Relaxed structures from a DFT study of RuH(PF2) adsorbed on Ru(0001)

They can include metastable forms and reference structures, such as a clean host or a free molecule. Learned potentials proposed many of the starting structures, and made any amorphous part.

A slab (F2HPRu65), relaxed in rev-vdW-DF2 with the first 32 atoms held:
69
Lattice="10.8425 0 0 -5.4212 9.3898 0 0 0 22.5" pbc="T T F"
Ru 0 1.565 6
Ru 2.711 1.565 6
Ru 5.421 1.565 6
Ru 8.132 1.565 6
Ru -1.355 3.912 6
Ru 1.355 3.912 6
Ru 4.066 3.912 6
Ru 6.777 3.912 6
Ru -2.711 6.26 6
Ru 0 6.26 6
Ru 2.711 6.26 6
Ru 5.421 6.26 6
Ru -4.066 8.607 6
Ru -1.355 8.607 6
Ru 1.355 8.607 6
Ru 4.066 8.607 6
Ru 1.355 0.783 8.138
Ru 4.066 0.783 8.138
Ru 6.777 0.783 8.138
Ru 9.487 0.783 8.138
Ru 0 3.13 8.138
Ru 2.711 3.13 8.138
Ru 5.421 3.13 8.138
Ru 8.132 3.13 8.138
Ru -1.355 5.477 8.138
Ru 1.355 5.477 8.138
Ru 4.066 5.477 8.138
Ru 6.777 5.477 8.138
Ru -2.711 7.825 8.138
Ru 0 7.825 8.138
Ru 2.711 7.825 8.138
Ru 5.421 7.825 8.138
Ru 8.159 1.575 10.243
Ru 0.006 1.563 10.281
Ru 2.717 1.558 10.278
Ru 5.421 1.563 10.255
Ru -1.349 3.906 10.282
Ru 1.367 3.911 10.275
Ru 4.072 3.905 10.273
Ru 6.784 3.906 10.269
Ru -2.704 6.249 10.252
Ru 0.001 6.258 10.279
Ru 2.713 6.26 10.272
Ru 5.427 6.257 10.263
Ru -4.065 8.609 10.256
Ru -1.344 8.605 10.261
Ru 1.356 8.601 10.261
Ru 4.069 8.606 10.27
Ru 1.334 0.79 12.337
Ru 9.501 0.773 12.327
Ru 0.009 3.133 12.334
Ru 2.726 3.111 12.338
Ru 5.405 3.136 12.334
Ru 8.138 3.14 12.328
Ru -1.359 5.447 12.335
Ru 1.346 5.497 12.336
Ru 4.071 5.476 12.324
Ru 6.775 5.472 12.321
Ru 2.708 7.805 12.333
Ru 5.418 7.823 12.323
Ru 6.822 0.808 12.37
Ru 4.062 0.89 12.417
Ru -2.819 7.757 12.371
Ru 0.088 7.766 12.412
H -2.828 7.772 14.155
Ru -1.245 8.686 14.237
P 6.17 0.41 14.504
F 1.803 9.02 15.448
F 6.053 1.698 15.471

A slab (F2HPRu65), relaxed in rev-vdW-DF2 with the first 32 atoms held:
69
Lattice="10.8425 0 0 -5.4212 9.3898 0 0 0 22.5" pbc="T T F"
Ru 0 1.565 6
Ru 2.711 1.565 6
Ru 5.421 1.565 6
Ru 8.132 1.565 6
Ru -1.355 3.912 6
Ru 1.355 3.912 6
Ru 4.066 3.912 6
Ru 6.777 3.912 6
Ru -2.711 6.26 6
Ru 0 6.26 6
Ru 2.711 6.26 6
Ru 5.421 6.26 6
Ru -4.066 8.607 6
Ru -1.355 8.607 6
Ru 1.355 8.607 6
Ru 4.066 8.607 6
Ru 1.355 0.783 8.138
Ru 4.066 0.783 8.138
Ru 6.777 0.783 8.138
Ru 9.487 0.783 8.138
Ru 0 3.13 8.138
Ru 2.711 3.13 8.138
Ru 5.421 3.13 8.138
Ru 8.132 3.13 8.138
Ru -1.355 5.477 8.138
Ru 1.355 5.477 8.138
Ru 4.066 5.477 8.138
Ru 6.777 5.477 8.138
Ru -2.711 7.825 8.138
Ru 0 7.825 8.138
Ru 2.711 7.825 8.138
Ru 5.421 7.825 8.138
Ru 4.093 8.617 10.243
Ru 0.007 1.559 10.282
Ru 2.722 1.564 10.275
Ru 5.427 1.557 10.272
Ru 8.139 1.558 10.269
Ru -1.349 3.901 10.252
Ru 1.357 3.91 10.279
Ru 4.068 3.912 10.272
Ru 6.782 3.909 10.263
Ru -2.71 6.262 10.256
Ru 0.012 6.258 10.261
Ru 2.711 6.254 10.261
Ru 5.425 6.258 10.271
Ru -4.059 8.606 10.282
Ru -1.348 8.6 10.277
Ru 1.355 8.606 10.255
Ru 1.364 0.786 12.334
Ru 4.081 0.763 12.338
Ru 6.76 0.788 12.334
Ru 9.493 0.793 12.328
Ru -0.003 3.1 12.335
Ru 2.701 3.15 12.336
Ru 5.427 3.128 12.324
Ru 8.13 3.125 12.321
Ru 4.063 5.457 12.333
Ru 6.773 5.475 12.323
Ru -2.732 7.832 12.337
Ru 5.435 7.815 12.327
Ru -1.464 5.409 12.371
Ru 1.442 5.418 12.411
Ru 2.756 7.85 12.37
Ru -0.003 7.934 12.418
H -1.476 5.43 14.154
Ru 0.108 6.343 14.237
P 2.11 7.441 14.504
F 3.163 6.647 15.437
F 2.006 8.723 15.481

A slab (F2HPRu65), relaxed in rev-vdW-DF2 with the first 32 atoms held:
69
Lattice="10.8425 0 0 -5.4212 9.3898 0 0 0 22.5" pbc="T T F"
Ru 0 1.565 6
Ru 2.711 1.565 6
Ru 5.421 1.565 6
Ru 8.132 1.565 6
Ru -1.355 3.912 6
Ru 1.355 3.912 6
Ru 4.066 3.912 6
Ru 6.777 3.912 6
Ru -2.711 6.26 6
Ru 0 6.26 6
Ru 2.711 6.26 6
Ru 5.421 6.26 6
Ru -4.066 8.607 6
Ru -1.355 8.607 6
Ru 1.355 8.607 6
Ru 4.066 8.607 6
Ru 1.355 0.783 8.138
Ru 4.066 0.783 8.138
Ru 6.777 0.783 8.138
Ru 9.487 0.783 8.138
Ru 0 3.13 8.138
Ru 2.711 3.13 8.138
Ru 5.421 3.13 8.138
Ru 8.132 3.13 8.138
Ru -1.355 5.477 8.138
Ru 1.355 5.477 8.138
Ru 4.066 5.477 8.138
Ru 6.777 5.477 8.138
Ru -2.711 7.825 8.138
Ru 0 7.825 8.138
Ru 2.711 7.825 8.138
Ru 5.421 7.825 8.138
Ru -1.365 8.611 10.245
Ru 4.08 8.606 10.245
Ru 0.006 1.563 10.271
Ru 2.718 1.567 10.267
Ru 5.43 1.555 10.267
Ru 8.148 1.565 10.253
Ru -1.346 3.918 10.276
Ru 1.357 3.906 10.279
Ru 4.076 3.909 10.276
Ru 6.779 3.909 10.267
Ru -2.704 6.258 10.269
Ru 0.008 6.25 10.266
Ru 2.714 6.262 10.267
Ru 5.425 6.261 10.265
Ru -4.06 8.607 10.27
Ru 1.362 8.6 10.262
Ru 1.377 0.777 12.333
Ru 9.474 0.792 12.326
Ru -0.008 3.118 12.329
Ru 2.693 3.142 12.332
Ru 8.158 3.141 12.326
Ru 1.362 5.442 12.334
Ru -1.365 5.475 12.331
Ru 4.078 5.464 12.328
Ru 6.773 5.472 12.328
Ru -2.723 7.822 12.337
Ru 5.427 7.82 12.325
Ru 3.943 0.72 12.397
Ru 6.896 0.766 12.363
Ru 5.42 3.247 12.411
Ru -0.043 7.789 12.417
Ru 2.737 7.836 12.421
Ru 5.462 1.341 14.124
P 1.332 7.705 14.195
H 5.329 3.045 14.256
F 1.38 6.54 15.304
F 1.153 8.874 15.388

A slab (F2HPRu65), relaxed in rev-vdW-DF2 with the first 32 atoms held:
69
Lattice="10.8425 0 0 -5.4212 9.3898 0 0 0 22.5" pbc="T T F"
Ru 0 1.565 6
Ru 2.711 1.565 6
Ru 5.421 1.565 6
Ru 8.132 1.565 6
Ru -1.355 3.912 6
Ru 1.355 3.912 6
Ru 4.066 3.912 6
Ru 6.777 3.912 6
Ru -2.711 6.26 6
Ru 0 6.26 6
Ru 2.711 6.26 6
Ru 5.421 6.26 6
Ru -4.066 8.607 6
Ru -1.355 8.607 6
Ru 1.355 8.607 6
Ru 4.066 8.607 6
Ru 1.355 0.783 8.138
Ru 4.066 0.783 8.138
Ru 6.777 0.783 8.138
Ru 9.487 0.783 8.138
Ru 0 3.13 8.138
Ru 2.711 3.13 8.138
Ru 5.421 3.13 8.138
Ru 8.132 3.13 8.138
Ru -1.355 5.477 8.138
Ru 1.355 5.477 8.138
Ru 4.066 5.477 8.138
Ru 6.777 5.477 8.138
Ru -2.711 7.825 8.138
Ru 0 7.825 8.138
Ru 2.711 7.825 8.138
Ru 5.421 7.825 8.138
Ru -1.351 3.887 10.249
Ru 0.006 6.242 10.246
Ru 0 1.562 10.276
Ru 2.704 1.563 10.252
Ru 5.42 1.559 10.271
Ru 8.135 1.563 10.283
Ru 1.362 3.91 10.27
Ru 4.07 3.911 10.265
Ru 6.793 3.909 10.271
Ru -2.706 6.265 10.27
Ru 2.714 6.255 10.268
Ru 5.428 6.26 10.274
Ru -4.057 8.603 10.276
Ru -1.353 8.6 10.254
Ru 1.361 8.609 10.275
Ru 4.077 8.601 10.276
Ru 1.338 0.8 12.329
Ru 9.485 0.773 12.331
Ru 0.016 3.133 12.328
Ru 2.724 3.11 12.325
Ru 8.134 3.126 12.333
Ru 5.426 3.16 12.333
Ru 1.368 5.483 12.333
Ru 4.069 5.478 12.324
Ru 6.754 5.486 12.334
Ru 2.722 7.821 12.333
Ru 5.46 7.825 12.334
Ru 6.76 0.796 12.389
Ru 4.047 0.901 12.373
Ru -1.373 5.447 12.388
Ru 0.145 7.737 12.377
Ru -2.759 7.827 12.396
H 5.366 0.983 13.744
Ru -0.967 8.632 14.221
P -1.591 6.439 14.427
F -2.916 6.113 15.294
F -0.575 5.882 15.567

A slab (F2HPRu65), relaxed in rev-vdW-DF2 with the first 32 atoms held:
69
Lattice="10.8425 0 0 -5.4212 9.3898 0 0 0 22.5" pbc="T T F"
Ru 0 1.565 6
Ru 2.711 1.565 6
Ru 5.421 1.565 6
Ru 8.132 1.565 6
Ru -1.355 3.912 6
Ru 1.355 3.912 6
Ru 4.066 3.912 6
Ru 6.777 3.912 6
Ru -2.711 6.26 6
Ru 0 6.26 6
Ru 2.711 6.26 6
Ru 5.421 6.26 6
Ru -4.066 8.607 6
Ru -1.355 8.607 6
Ru 1.355 8.607 6
Ru 4.066 8.607 6
Ru 1.355 0.783 8.138
Ru 4.066 0.783 8.138
Ru 6.777 0.783 8.138
Ru 9.487 0.783 8.138
Ru 0 3.13 8.138
Ru 2.711 3.13 8.138
Ru 5.421 3.13 8.138
Ru 8.132 3.13 8.138
Ru -1.355 5.477 8.138
Ru 1.355 5.477 8.138
Ru 4.066 5.477 8.138
Ru 6.777 5.477 8.138
Ru -2.711 7.825 8.138
Ru 0 7.825 8.138
Ru 2.711 7.825 8.138
Ru 5.421 7.825 8.138
Ru 5.44 1.565 10.245
Ru -2.701 6.244 10.245
Ru -1.37 8.615 10.244
Ru -0.003 1.567 10.263
Ru 2.721 1.561 10.278
Ru 8.146 1.562 10.278
Ru -1.346 3.902 10.278
Ru 1.359 3.912 10.278
Ru 4.07 3.909 10.268
Ru 6.776 3.913 10.261
Ru 0.001 6.265 10.265
Ru 2.711 6.26 10.265
Ru 5.426 6.258 10.268
Ru -4.057 8.601 10.278
Ru 1.352 8.604 10.265
Ru 4.067 8.605 10.278
Ru 6.811 0.801 12.329
Ru 9.487 0.775 12.331
Ru 0.006 3.134 12.33
Ru 5.416 3.111 12.328
Ru 8.119 3.138 12.325
Ru 2.717 3.156 12.335
Ru -1.354 5.438 12.328
Ru 1.358 5.473 12.332
Ru 4.065 5.478 12.326
Ru 6.79 5.491 12.328
Ru 2.716 7.825 12.332
Ru 5.402 7.806 12.335
Ru 1.358 0.78 12.404
Ru 4.097 0.939 12.366
Ru -2.831 7.72 12.366
Ru 0.026 7.811 12.449
H 1.835 0.502 14.131
Ru -1.979 8.968 14.213
P -0.065 7.861 14.669
F -0.134 6.53 15.556
F 1.055 8.578 15.56
